Relaxed structures from a DFT study of SiCl4 adsorbed on bare bixbyite Y2O3(111)

They can include metastable forms and reference structures, such as a clean host or a free molecule. Learned potentials proposed many of the starting structures, and made any amorphous part.

A slab (Cl4O72SiY48), relaxed in r2SCAN+rVV10 with the first 40 atoms held:
125
Lattice="14.9658 0 0 -7.4829 12.9608 0 0 0 29" pbc="T T F"
O -0.028 6.558 5
O -1.793 9.699 5
O 1.81 9.658 5.001
O 3.585 6.307 5.317
O -3.818 6.697 5.316
O 0.222 12.912 5.317
O 9.199 3.11 5.449
O 7.665 6.412 5.45
O 10.955 0.029 5.457
O 5.573 3.434 5.451
O 2.027 3.454 5.459
O 9.457 9.473 5.458
Y 7.277 2.026 5.811
Y 9.565 5.29 5.811
Y 5.596 5.64 5.811
Y -0.003 8.639 5.75
Y -1.866 5.791 5.893
Y 3.393 8.45 5.894
Y -1.538 11.675 5.894
Y 11.103 2.109 6.04
Y 3.754 2.286 6.041
Y 1.62 5.535 6.039
Y 7.582 8.562 6.041
Y -3.504 8.785 6.039
Y 1.873 11.597 6.039
Y 0.318 2.337 6.259
Y -5.621 11.512 6.259
Y 5.294 12.068 6.259
O 1.976 0.774 6.368
O 13.301 1.325 6.368
O 7.161 10.857 6.368
O 5.379 0.816 6.641
O 11.563 4.25 6.64
O 5.496 7.889 6.642
O -0.355 4.382 6.806
O 3.86 10.463 6.805
O -3.515 11.072 6.805
O -1.696 7.598 7.076
O 1.743 7.694 7.076
O -0.058 10.624 7.076
O 7.552 2.273 7.977
O 5.669 5.273 7.974
O 9.203 5.382 7.968
O 10.996 1.898 8.213
O 3.625 2.485 8.213
O 7.805 8.581 8.209
O -4.044 8.665 8.35
O 0.296 2.095 8.438
O 2.013 5.127 8.351
O -5.792 11.654 8.444
O 2.013 12.132 8.368
O 5.5 12.15 8.447
Y 2.14 0.873 8.816
Y 5.574 1.355 8.805
Y 13.132 1.407 8.832
Y 11.021 4.187 8.826
Y 5.846 7.463 8.807
Y 7.183 10.666 8.875
Y 0.008 4.308 9.009
Y 7.479 4.33 9.009
Y -3.731 10.786 9.025
Y 3.727 10.799 9.028
Y 9.116 1.194 9.193
Y 3.944 4.487 9.223
Y 1.819 7.233 9.2
Y 9.382 7.298 9.2
Y -2.142 7.727 9.196
Y 0.266 10.922 9.216
O -0.275 6.492 9.57
O 1.935 9.455 9.626
O -1.704 9.926 9.639
O -2.003 3.502 9.672
O 5.436 9.468 9.692
O -3.427 12.954 9.693
O 7.127 0.079 9.849
O 11.317 6.169 9.841
O 3.955 6.743 9.821
O 5.743 3.248 10.043
O 9.285 3.361 10.045
O 7.386 6.345 10.037
O 13.207 0.937 10.96
O 1.709 1.031 10.963
O 7.563 10.954 10.997
O 0.361 4.228 11.224
O 3.581 11.15 11.242
O 9.513 7.858 11.291
O -3.908 10.621 11.264
O 9.46 0.748 11.389
O 3.392 4.385 11.408
O -1.897 7.818 11.525
O 1.648 7.325 11.669
O 0.215 10.783 11.703
Y -0.315 6.268 11.757
Y 2.143 9.55 11.808
Y -1.928 9.913 11.855
Y 7.507 0.131 11.967
Y -1.641 3.114 11.988
Y 3.844 6.548 11.994
Y 5.619 9.996 12.003
Y -4.072 12.835 11.954
Y 11.191 6.487 12.096
Y 11.571 0.184 12.155
Y 1.857 2.845 12.154
Y 9.381 3.066 12.212
Y 5.395 3.378 12.202
Y 7.68 6.638 12.203
Y 9.09 9.867 12.268
Y 7.465 12.942 12.277
O 7.3 2.254 12.515
O -2.062 5.199 12.537
O 9.386 5.245 12.562
O 5.753 5.547 12.568
O 3.979 8.629 12.564
O 3.853 1.903 12.702
O 11.362 2.333 12.705
O 7.253 8.694 12.742
O 0.018 2.078 13.021
O 5.66 11.94 13.041
O -5.689 11.95 13.032
O -1.987 12.062 13.1
Cl -3.867 8.677 13.911
Si -1.58 11.848 14.622
Cl -0.87 9.926 14.888
Cl 7.566 0.058 15.025
Cl -3.015 12.237 15.964

A slab (Cl4O72SiY48), relaxed in r2SCAN+rVV10 with the first 40 atoms held:
125
Lattice="14.9658 0 0 -7.4829 12.9608 0 0 0 29" pbc="T T F"
O -0.028 6.558 5
O -1.793 9.699 5
O 1.81 9.658 5.001
O 3.585 6.307 5.317
O -3.818 6.697 5.316
O 0.222 12.912 5.317
O 9.199 3.11 5.449
O 7.665 6.412 5.45
O 10.955 0.029 5.457
O 5.573 3.434 5.451
O 2.027 3.454 5.459
O 9.457 9.473 5.458
Y 7.277 2.026 5.811
Y 9.565 5.29 5.811
Y 5.596 5.64 5.811
Y -0.003 8.639 5.75
Y -1.866 5.791 5.893
Y 3.393 8.45 5.894
Y -1.538 11.675 5.894
Y 11.103 2.109 6.04
Y 3.754 2.286 6.041
Y 1.62 5.535 6.039
Y 7.582 8.562 6.041
Y -3.504 8.785 6.039
Y 1.873 11.597 6.039
Y 0.318 2.337 6.259
Y -5.621 11.512 6.259
Y 5.294 12.068 6.259
O 1.976 0.774 6.368
O 13.301 1.325 6.368
O 7.161 10.857 6.368
O 5.379 0.816 6.641
O 11.563 4.25 6.64
O 5.496 7.889 6.642
O -0.355 4.382 6.806
O 3.86 10.463 6.805
O -3.515 11.072 6.805
O -1.696 7.598 7.076
O 1.743 7.694 7.076
O -0.058 10.624 7.076
O 7.556 2.279 7.973
O 5.696 5.279 7.969
O 9.214 5.407 7.973
O 10.995 1.899 8.21
O 3.62 2.474 8.214
O 7.82 8.573 8.21
O 2.034 12.147 8.35
O 0.277 2.099 8.436
O 2.001 5.12 8.353
O -4.034 8.658 8.37
O 5.511 12.161 8.44
O -5.805 11.666 8.45
Y 5.574 1.34 8.809
Y 13.13 1.41 8.807
Y 11.001 4.172 8.798
Y 5.83 7.445 8.827
Y 7.173 10.655 8.808
Y 2.123 0.901 8.881
Y 0.012 4.316 9.024
Y 7.486 4.322 9.005
Y -3.74 10.796 9.026
Y 3.733 10.799 9.008
Y 9.105 1.183 9.221
Y 3.958 4.488 9.194
Y 1.828 7.231 9.214
Y 9.389 7.304 9.22
Y -2.106 7.739 9.22
Y 0.305 10.935 9.196
O -0.294 6.469 9.646
O 1.976 9.471 9.559
O -1.681 9.938 9.607
O 12.931 3.502 9.669
O 5.451 9.469 9.673
O -3.462 12.959 9.71
O 7.137 0.07 9.821
O 11.336 6.157 9.82
O 3.955 6.717 9.844
O 5.78 3.235 10.032
O 7.414 6.355 10.047
O 9.287 3.365 10.052
O 7.564 10.958 10.943
O 13.263 0.966 10.963
O 1.647 1.137 11.046
O 0.305 4.12 11.249
O -3.965 10.524 11.244
O 3.628 11.134 11.216
O 3.421 4.319 11.311
O 9.476 0.743 11.387
O 9.583 7.829 11.386
O 1.635 7.398 11.51
O -1.937 7.846 11.714
O 0.317 10.757 11.657
Y 2.175 9.531 11.75
Y -1.851 10.073 11.788
Y -1.702 3.136 11.891
Y -0.241 6.238 11.879
Y 7.383 0.073 11.993
Y 11.214 6.378 11.99
Y 5.587 9.947 11.976
Y -3.971 12.83 12.007
Y 11.576 0.17 12.118
Y 3.731 6.474 12.094
Y 9.373 3.003 12.217
Y 5.442 3.361 12.197
Y 7.661 6.599 12.214
Y 9.036 9.895 12.152
Y 7.498 12.852 12.151
Y 1.989 2.995 12.252
O -2.062 5.152 12.512
O 7.321 2.231 12.577
O 9.386 5.208 12.57
O 5.734 5.532 12.555
O 3.987 8.58 12.556
O -1.976 12.125 12.58
O 3.871 1.949 12.7
O 11.392 2.314 12.703
O 7.262 8.681 12.708
O -5.71 11.904 13.019
O 5.692 11.917 12.968
O -0.079 2.028 13.359
Cl 1.756 5.369 13.881
Si -0.064 2.071 14.962
Cl 1.889 2.231 15.552
Cl -1.127 3.656 15.653
Cl 14.144 0.383 15.787

A slab (Cl4O72SiY48), relaxed in r2SCAN+rVV10 with the first 40 atoms held:
125
Lattice="14.9658 0 0 -7.4829 12.9608 0 0 0 29" pbc="T T F"
O -0.028 6.558 5
O -1.793 9.699 5
O 1.81 9.658 5.001
O 3.585 6.307 5.317
O -3.818 6.697 5.316
O 0.222 12.912 5.317
O 9.199 3.11 5.449
O 7.665 6.412 5.45
O 10.955 0.029 5.457
O 5.573 3.434 5.451
O 2.027 3.454 5.459
O 9.457 9.473 5.458
Y 7.277 2.026 5.811
Y 9.565 5.29 5.811
Y 5.596 5.64 5.811
Y -0.003 8.639 5.75
Y -1.866 5.791 5.893
Y 3.393 8.45 5.894
Y -1.538 11.675 5.894
Y 11.103 2.109 6.04
Y 3.754 2.286 6.041
Y 1.62 5.535 6.039
Y 7.582 8.562 6.041
Y -3.504 8.785 6.039
Y 1.873 11.597 6.039
Y 0.318 2.337 6.259
Y -5.621 11.512 6.259
Y 5.294 12.068 6.259
O 1.976 0.774 6.368
O 13.301 1.325 6.368
O 7.161 10.857 6.368
O 5.379 0.816 6.641
O 11.563 4.25 6.64
O 5.496 7.889 6.642
O -0.355 4.382 6.806
O 3.86 10.463 6.805
O -3.515 11.072 6.805
O -1.696 7.598 7.076
O 1.743 7.694 7.076
O -0.058 10.624 7.076
O 7.54 2.293 7.968
O 5.67 5.276 7.974
O 9.208 5.404 7.973
O 11.007 1.898 8.213
O 3.626 2.486 8.211
O 7.818 8.573 8.21
O 1.996 5.139 8.37
O -4.06 8.649 8.35
O -5.81 11.653 8.44
O 2.043 12.134 8.353
O 5.521 12.151 8.436
O 0.276 2.101 8.45
Y 2.146 0.885 8.809
Y 5.597 1.327 8.828
Y 11.013 4.157 8.809
Y 5.847 7.441 8.799
Y 7.174 10.667 8.808
Y 13.117 1.388 8.881
Y -0.002 4.325 9.026
Y 7.474 4.322 9.005
Y -3.742 10.794 9.008
Y 3.734 10.814 9.025
Y 9.095 1.184 9.195
Y 3.94 4.479 9.22
Y 1.828 7.267 9.221
Y 9.382 7.294 9.221
Y -2.145 7.758 9.196
Y 0.301 10.928 9.214
O -0.289 6.537 9.607
O 2.023 9.472 9.646
O -1.713 9.937 9.559
O 12.951 3.483 9.71
O 5.462 9.448 9.67
O -3.449 12.948 9.673
O 7.166 0.067 9.844
O 11.331 6.146 9.821
O 3.959 6.739 9.82
O 5.75 3.243 10.047
O 9.268 3.388 10.032
O 7.403 6.36 10.052
O 1.688 1.072 10.943
O 13.152 0.858 11.046
O 7.492 11.003 10.964
O 0.346 4.266 11.244
O -3.979 10.536 11.217
O 3.758 11.165 11.25
O 9.511 0.803 11.311
O 3.389 4.385 11.386
O 9.578 7.835 11.388
O 0.253 10.678 11.51
O 1.651 7.361 11.714
O -1.997 7.857 11.657
Y -0.321 6.322 11.789
Y -1.864 10.079 11.75
Y 2.196 9.633 11.879
Y 5.612 9.919 11.893
Y -1.648 3.107 12.008
Y 11.206 6.358 11.993
Y 3.83 6.523 11.99
Y -3.931 12.826 11.977
Y 9.025 9.941 12.119
Y 0.006 12.955 12.094
Y 0.081 0.067 12.151
Y 1.873 2.877 12.152
Y 9.329 3.032 12.197
Y 5.415 3.335 12.214
Y 7.674 6.615 12.218
Y 11.373 0.225 12.253
O 4.046 8.599 12.513
O 7.303 2.199 12.554
O -2.036 5.187 12.58
O 9.367 5.225 12.577
O 5.757 5.525 12.57
O -1.947 12.124 12.555
O 3.812 1.949 12.708
O 11.337 2.377 12.701
O 7.26 8.709 12.703
O 0.023 2.064 13.019
O -5.689 11.932 12.968
O 5.761 11.877 13.361
Cl 1.952 11.796 13.881
Si 5.72 11.867 14.965
Cl 12.078 0.509 15.559
Cl 4.897 10.145 15.657
Cl 7.561 12.068 15.786

A slab (Cl4O72SiY48), relaxed in r2SCAN+rVV10 with the first 40 atoms held:
125
Lattice="14.9658 0 0 -7.4829 12.9608 0 0 0 29" pbc="T T F"
O -0.028 6.558 5
O -1.793 9.699 5
O 1.81 9.658 5.001
O 3.585 6.307 5.317
O -3.818 6.697 5.316
O 0.222 12.912 5.317
O 9.199 3.11 5.449
O 7.665 6.412 5.45
O 10.955 0.029 5.457
O 5.573 3.434 5.451
O 2.027 3.454 5.459
O 9.457 9.473 5.458
Y 7.277 2.026 5.811
Y 9.565 5.29 5.811
Y 5.596 5.64 5.811
Y -0.003 8.639 5.75
Y -1.866 5.791 5.893
Y 3.393 8.45 5.894
Y -1.538 11.675 5.894
Y 11.103 2.109 6.04
Y 3.754 2.286 6.041
Y 1.62 5.535 6.039
Y 7.582 8.562 6.041
Y -3.504 8.785 6.039
Y 1.873 11.597 6.039
Y 0.318 2.337 6.259
Y -5.621 11.512 6.259
Y 5.294 12.068 6.259
O 1.976 0.774 6.368
O 13.301 1.325 6.368
O 7.161 10.857 6.368
O 5.379 0.816 6.641
O 11.563 4.25 6.64
O 5.496 7.889 6.642
O -0.355 4.382 6.806
O 3.86 10.463 6.805
O -3.515 11.072 6.805
O -1.696 7.598 7.076
O 1.743 7.694 7.076
O -0.058 10.624 7.076
O 7.556 2.279 7.973
O 5.695 5.279 7.969
O 9.214 5.407 7.973
O 10.994 1.899 8.21
O 3.62 2.474 8.214
O 7.82 8.573 8.21
O 2.034 12.147 8.35
O 0.277 2.099 8.436
O 2.001 5.12 8.353
O -4.034 8.658 8.37
O 5.511 12.161 8.44
O -5.805 11.667 8.45
Y 5.574 1.34 8.809
Y 13.13 1.41 8.807
Y 11 4.172 8.798
Y 5.83 7.445 8.828
Y 7.173 10.655 8.808
Y 2.123 0.902 8.882
Y 0.012 4.316 9.024
Y 7.485 4.322 9.005
Y -3.74 10.796 9.026
Y 3.732 10.799 9.008
Y 9.105 1.183 9.221
Y 3.958 4.488 9.195
Y 1.827 7.231 9.214
Y 9.389 7.305 9.22
Y -2.107 7.739 9.22
Y 0.305 10.935 9.196
O -0.294 6.469 9.645
O 1.976 9.472 9.559
O -1.681 9.938 9.607
O 12.931 3.502 9.668
O 5.451 9.469 9.673
O -3.463 12.959 9.71
O 7.137 0.07 9.821
O 11.336 6.158 9.819
O 3.954 6.717 9.844
O 5.779 3.235 10.032
O 7.414 6.355 10.047
O 9.286 3.365 10.052
O 7.564 10.959 10.943
O 13.262 0.967 10.963
O 1.647 1.137 11.047
O 0.304 4.12 11.249
O -3.965 10.524 11.244
O 3.628 11.134 11.216
O 3.42 4.318 11.311
O 9.476 0.743 11.387
O 9.582 7.829 11.385
O 1.635 7.398 11.51
O -1.937 7.846 11.714
O 0.317 10.757 11.657
Y 2.174 9.531 11.75
Y -1.852 10.073 11.788
Y -1.703 3.137 11.891
Y -0.241 6.238 11.879
Y 7.383 0.073 11.993
Y 11.214 6.378 11.99
Y 5.587 9.948 11.976
Y -3.972 12.83 12.008
Y 11.576 0.17 12.118
Y 3.731 6.474 12.094
Y 9.372 3.003 12.217
Y 5.441 3.361 12.197
Y 7.66 6.599 12.214
Y 9.035 9.895 12.152
Y 7.497 12.852 12.151
Y 1.987 2.995 12.253
O -2.063 5.153 12.511
O 7.32 2.231 12.577
O 9.386 5.208 12.569
O 5.733 5.532 12.554
O 3.987 8.58 12.556
O -1.977 12.126 12.581
O 3.869 1.949 12.702
O 11.391 2.315 12.703
O 7.262 8.681 12.708
O -5.711 11.905 13.019
O 5.692 11.918 12.968
O -0.084 2.03 13.359
Cl 1.755 5.369 13.881
Si -0.075 2.076 14.962
Cl 1.876 2.234 15.558
Cl -1.138 3.664 15.648
Cl 14.127 0.391 15.788

A slab (Cl4O72SiY48), relaxed in r2SCAN+rVV10 with the first 40 atoms held:
125
Lattice="14.9658 0 0 -7.4829 12.9608 0 0 0 29" pbc="T T F"
O -0.028 6.558 5
O -1.793 9.699 5
O 1.81 9.658 5.001
O 3.585 6.307 5.317
O -3.818 6.697 5.316
O 0.222 12.912 5.317
O 9.199 3.11 5.449
O 7.665 6.412 5.45
O 10.955 0.029 5.457
O 5.573 3.434 5.451
O 2.027 3.454 5.459
O 9.457 9.473 5.458
Y 7.277 2.026 5.811
Y 9.565 5.29 5.811
Y 5.596 5.64 5.811
Y -0.003 8.639 5.75
Y -1.866 5.791 5.893
Y 3.393 8.45 5.894
Y -1.538 11.675 5.894
Y 11.103 2.109 6.04
Y 3.754 2.286 6.041
Y 1.62 5.535 6.039
Y 7.582 8.562 6.041
Y -3.504 8.785 6.039
Y 1.873 11.597 6.039
Y 0.318 2.337 6.259
Y -5.621 11.512 6.259
Y 5.294 12.068 6.259
O 1.976 0.774 6.368
O 13.301 1.325 6.368
O 7.161 10.857 6.368
O 5.379 0.816 6.641
O 11.563 4.25 6.64
O 5.496 7.889 6.642
O -0.355 4.382 6.806
O 3.86 10.463 6.805
O -3.515 11.072 6.805
O -1.696 7.598 7.076
O 1.743 7.694 7.076
O -0.058 10.624 7.076
O 7.553 2.281 7.978
O 5.679 5.274 7.979
O 9.207 5.401 7.978
O 10.996 1.898 8.213
O 3.626 2.485 8.214
O 7.818 8.574 8.215
O 0.29 2.11 8.438
O 2.008 5.128 8.357
O -4.049 8.655 8.359
O -5.803 11.65 8.438
O 2.031 12.134 8.357
O 5.503 12.156 8.439
Y 2.135 0.875 8.831
Y 5.577 1.339 8.809
Y 13.133 1.412 8.832
Y 11.013 4.165 8.81
Y 5.852 7.457 8.809
Y 7.171 10.669 8.838
Y -0.002 4.319 9.016
Y 7.481 4.319 9.015
Y -3.743 10.798 9.019
Y 3.735 10.799 9.016
Y 9.11 1.181 9.222
Y 3.949 4.477 9.226
Y 1.827 7.225 9.2
Y 9.385 7.298 9.227
Y -2.142 7.762 9.205
Y 0.301 10.928 9.202
O -0.293 6.524 9.592
O 1.968 9.442 9.598
O -1.689 9.951 9.601
O -2.012 3.509 9.676
O 5.441 9.464 9.676
O -3.442 12.945 9.675
O 7.142 0.064 9.819
O 11.332 6.154 9.824
O 3.966 6.741 9.822
O 5.753 3.236 10.057
O 9.281 3.364 10.055
O 7.406 6.353 10.056
O 13.216 0.943 10.959
O 1.688 1.04 10.958
O 7.535 10.974 10.964
O 0.348 4.254 11.228
O -3.979 10.53 11.232
O 3.613 11.136 11.23
O 9.465 0.75 11.391
O 3.397 4.389 11.395
O 9.577 7.823 11.396
O -1.975 7.859 11.648
O 1.659 7.311 11.668
O 0.31 10.741 11.678
Y -0.323 6.301 11.77
Y 2.177 9.531 11.777
Y -1.876 10.083 11.791
Y 7.381 0.078 11.989
Y -1.626 3.101 11.992
Y 11.206 6.362 12.008
Y 3.858 6.531 11.994
Y 5.598 10.003 11.989
Y -3.99 12.818 11.987
Y 11.565 0.188 12.14
Y 1.859 2.847 12.139
Y 9.365 2.999 12.221
Y 5.394 3.348 12.224
Y 7.683 6.608 12.221
Y 9.019 9.918 12.152
Y 7.48 12.957 12.284
O 7.296 2.227 12.589
O -2.03 5.178 12.578
O 9.388 5.203 12.589
O 5.76 5.526 12.592
O 3.999 8.611 12.582
O -1.981 12.142 12.572
O 3.809 1.942 12.721
O 11.376 2.33 12.723
O 7.234 8.681 12.708
O 0.022 2.079 13.036
O -5.695 11.903 13.04
O 5.664 11.941 13.038
Cl -2.782 10.218 14.838
Cl -2.976 6.919 15.035
Cl 9.251 8.741 15.091
Si -3.779 8.665 15.697
Cl -3.649 8.784 17.701

A slab (Cl4O72SiY48), relaxed in r2SCAN+rVV10 with the first 40 atoms held:
125
Lattice="14.9658 0 0 -7.4829 12.9608 0 0 0 29" pbc="T T F"
O -0.028 6.558 5
O -1.793 9.699 5
O 1.81 9.658 5.001
O 3.585 6.307 5.317
O -3.818 6.697 5.316
O 0.222 12.912 5.317
O 9.199 3.11 5.449
O 7.665 6.412 5.45
O 10.955 0.029 5.457
O 5.573 3.434 5.451
O 2.027 3.454 5.459
O 9.457 9.473 5.458
Y 7.277 2.026 5.811
Y 9.565 5.29 5.811
Y 5.596 5.64 5.811
Y -0.003 8.639 5.75
Y -1.866 5.791 5.893
Y 3.393 8.45 5.894
Y -1.538 11.675 5.894
Y 11.103 2.109 6.04
Y 3.754 2.286 6.041
Y 1.62 5.535 6.039
Y 7.582 8.562 6.041
Y -3.504 8.785 6.039
Y 1.873 11.597 6.039
Y 0.318 2.337 6.259
Y -5.621 11.512 6.259
Y 5.294 12.068 6.259
O 1.976 0.774 6.368
O 13.301 1.325 6.368
O 7.161 10.857 6.368
O 5.379 0.816 6.641
O 11.563 4.25 6.64
O 5.496 7.889 6.642
O -0.355 4.382 6.806
O 3.86 10.463 6.805
O -3.515 11.072 6.805
O -1.696 7.598 7.076
O 1.743 7.694 7.076
O -0.058 10.624 7.076
O 7.554 2.281 7.978
O 5.678 5.274 7.979
O 9.203 5.398 7.976
O 10.996 1.896 8.213
O 3.626 2.486 8.213
O 7.817 8.574 8.214
O 0.29 2.111 8.438
O 2.006 5.128 8.358
O -4.051 8.656 8.357
O -5.802 11.65 8.439
O 2.032 12.132 8.359
O 5.505 12.156 8.44
Y 2.135 0.875 8.83
Y 5.578 1.34 8.808
Y 13.134 1.411 8.833
Y 11.011 4.161 8.808
Y 5.851 7.457 8.81
Y 7.172 10.668 8.837
Y -0.004 4.321 9.018
Y 7.48 4.319 9.017
Y -3.739 10.798 9.018
Y 3.738 10.798 9.018
Y 9.11 1.179 9.224
Y 3.948 4.478 9.225
Y 1.824 7.226 9.201
Y 9.382 7.296 9.222
Y -2.145 7.761 9.205
Y 0.301 10.926 9.204
O -0.294 6.526 9.596
O 1.972 9.442 9.599
O -1.687 9.95 9.608
O -2.013 3.507 9.677
O 5.446 9.463 9.681
O -3.441 12.947 9.673
O 7.141 0.064 9.82
O 11.327 6.15 9.812
O 3.963 6.741 9.822
O 5.752 3.236 10.057
O 9.28 3.363 10.056
O 7.405 6.354 10.057
O 13.22 0.942 10.96
O 1.688 1.038 10.957
O 7.54 10.971 10.965
O 0.348 4.258 11.231
O -3.976 10.533 11.227
O 3.62 11.134 11.232
O 9.465 0.747 11.393
O 3.397 4.388 11.395
O 9.576 7.818 11.389
O -2 7.851 11.633
O 1.656 7.315 11.673
O 0.313 10.74 11.674
Y -0.33 6.306 11.776
Y 2.182 9.532 11.777
Y -1.873 10.078 11.8
Y 7.378 0.073 11.992
Y -1.625 3.102 11.992
Y 11.204 6.353 11.994
Y 3.856 6.53 11.995
Y 5.607 9.999 11.998
Y -3.983 12.819 11.978
Y 11.568 0.187 12.139
Y 1.859 2.848 12.137
Y 9.025 9.913 12.143
Y 9.364 2.995 12.222
Y 5.396 3.349 12.223
Y 7.684 6.609 12.225
Y 7.483 12.957 12.284
O 7.295 2.224 12.589
O -2.033 5.178 12.572
O 9.384 5.2 12.596
O 5.759 5.527 12.59
O 4.005 8.61 12.582
O -1.983 12.132 12.574
O 3.811 1.942 12.718
O 11.376 2.329 12.723
O 7.259 8.685 12.727
O 0.024 2.077 13.036
O -5.687 11.902 13.044
O 5.669 11.94 13.038
Cl -0.887 8.836 14.727
Cl -3.926 10.1 14.736
Cl -3.52 6.835 15.116
Si -2.756 8.661 15.552
Cl -2.604 8.882 17.542
